Relaxed surfaces of MoNiO4 (P2/c)

Miller indices refer to the conventional cell with roughly a = 4.8 Å, b = 6.3 Å, c = 4.8 Å, beta = 102.8°. A slab's termination, or an adsorbate's site, needn't be the most stable one. Unless it was free, the lattice is the bulk crystal's, which may come from another functional.

A (010) slab (8 Mo, 8 Ni and 32 O atoms), relaxed in r2SCAN+rVV10+U:
48
Lattice="4.8099 0 0 1.9443 9.5123 0 0 0 25.0296" pbc="T T F"
O 0.295 1.094 7.275
O 3.082 3.662 7.275
O 1.267 5.85 7.275
O 4.055 8.418 7.275
Mo 1.202 0 8.266
Mo 2.175 4.756 8.266
Ni 4.094 2.378 8.517
Ni 5.066 7.134 8.517
O 2.556 1.144 8.957
O 0.821 3.612 8.957
O 3.528 5.9 8.957
O 1.793 8.368 8.957
O 4.961 1.137 9.988
O 3.226 3.619 9.988
O 5.933 5.893 9.988
O 4.198 8.376 9.988
Ni 1.689 2.378 10.433
Ni 2.661 7.134 10.433
Mo 3.607 0 10.681
Mo 4.58 4.756 10.681
O 2.708 1.112 11.665
O 5.479 3.644 11.665
O 3.68 5.868 11.665
O 6.451 8.4 11.665
O 0.303 1.112 13.365
O 3.074 3.644 13.365
O 1.275 5.868 13.365
O 4.046 8.4 13.365
Mo 1.202 0 14.348
Mo 2.175 4.756 14.348
Ni 4.094 2.378 14.597
Ni 5.066 7.134 14.597
O 2.556 1.137 15.042
O 0.821 3.619 15.042
O 3.528 5.893 15.042
O 1.793 8.376 15.042
O 4.961 1.144 16.073
O 3.226 3.612 16.073
O 5.933 5.9 16.073
O 4.198 8.368 16.073
Ni 1.689 2.378 16.512
Ni 2.661 7.134 16.512
Mo 3.607 0 16.763
Mo 4.58 4.756 16.763
O 2.7 1.094 17.755
O 5.487 3.662 17.755
O 3.672 5.85 17.755
O 6.459 8.418 17.755

A (010) slab (12 Mo, 12 Ni and 48 O atoms), relaxed in r2SCAN+rVV10+U with the first 32 atoms held:
72
Lattice="4.8099 0 0 1.9443 9.5123 0 0 0 31.0985" pbc="T T F"
O 2.709 1.114 11.671
O 5.478 3.643 11.671
O 3.682 5.87 11.671
O 6.45 8.399 11.671
O 0.304 1.114 13.359
O 3.073 3.643 13.359
O 1.277 5.87 13.359
O 4.045 8.399 13.359
Mo 1.202 0 14.342
Mo 2.175 4.756 14.342
Ni 4.094 2.378 14.59
Ni 5.066 7.134 14.59
O 2.559 1.137 15.035
O 0.819 3.619 15.035
O 3.531 5.893 15.035
O 1.791 8.375 15.035
O 4.963 1.137 16.063
O 3.224 3.619 16.063
O 5.936 5.893 16.063
O 4.196 8.375 16.063
Ni 1.689 2.378 16.509
Ni 2.661 7.134 16.509
Mo 3.607 0 16.756
Mo 4.58 4.756 16.756
O 2.709 1.114 17.74
O 5.478 3.643 17.74
O 3.682 5.87 17.74
O 6.45 8.399 17.74
O 0.304 1.114 19.428
O 3.073 3.643 19.428
O 1.277 5.87 19.428
O 4.045 8.399 19.428
O 0.295 1.093 7.279
O 3.083 3.663 7.279
O 1.267 5.849 7.279
O 4.055 8.419 7.279
Mo 1.202 0 8.271
Mo 2.175 4.756 8.271
Ni 4.094 2.378 8.521
Ni 5.066 7.134 8.521
O 2.556 1.145 8.962
O 0.821 3.611 8.962
O 3.528 5.901 8.962
O 1.793 8.367 8.962
O 4.961 1.136 9.992
O 3.226 3.62 9.992
O 5.933 5.892 9.992
O 4.198 8.376 9.992
Ni 1.689 2.378 10.438
Ni 2.661 7.134 10.438
Mo 3.607 0 10.687
Mo 4.58 4.756 10.687
Mo 1.202 0 20.411
Mo 2.175 4.756 20.411
Ni 4.094 2.378 20.66
Ni 5.066 7.134 20.66
O 2.556 1.136 21.106
O 0.821 3.62 21.106
O 3.528 5.892 21.106
O 1.793 8.376 21.106
O 4.961 1.145 22.136
O 3.226 3.611 22.136
O 5.933 5.901 22.136
O 4.198 8.367 22.136
Ni 1.689 2.378 22.578
Ni 2.661 7.134 22.578
Mo 3.607 0 22.827
Mo 4.58 4.756 22.827
O 2.7 1.093 23.82
O 5.487 3.663 23.82
O 3.672 5.849 23.82
O 6.46 8.419 23.82
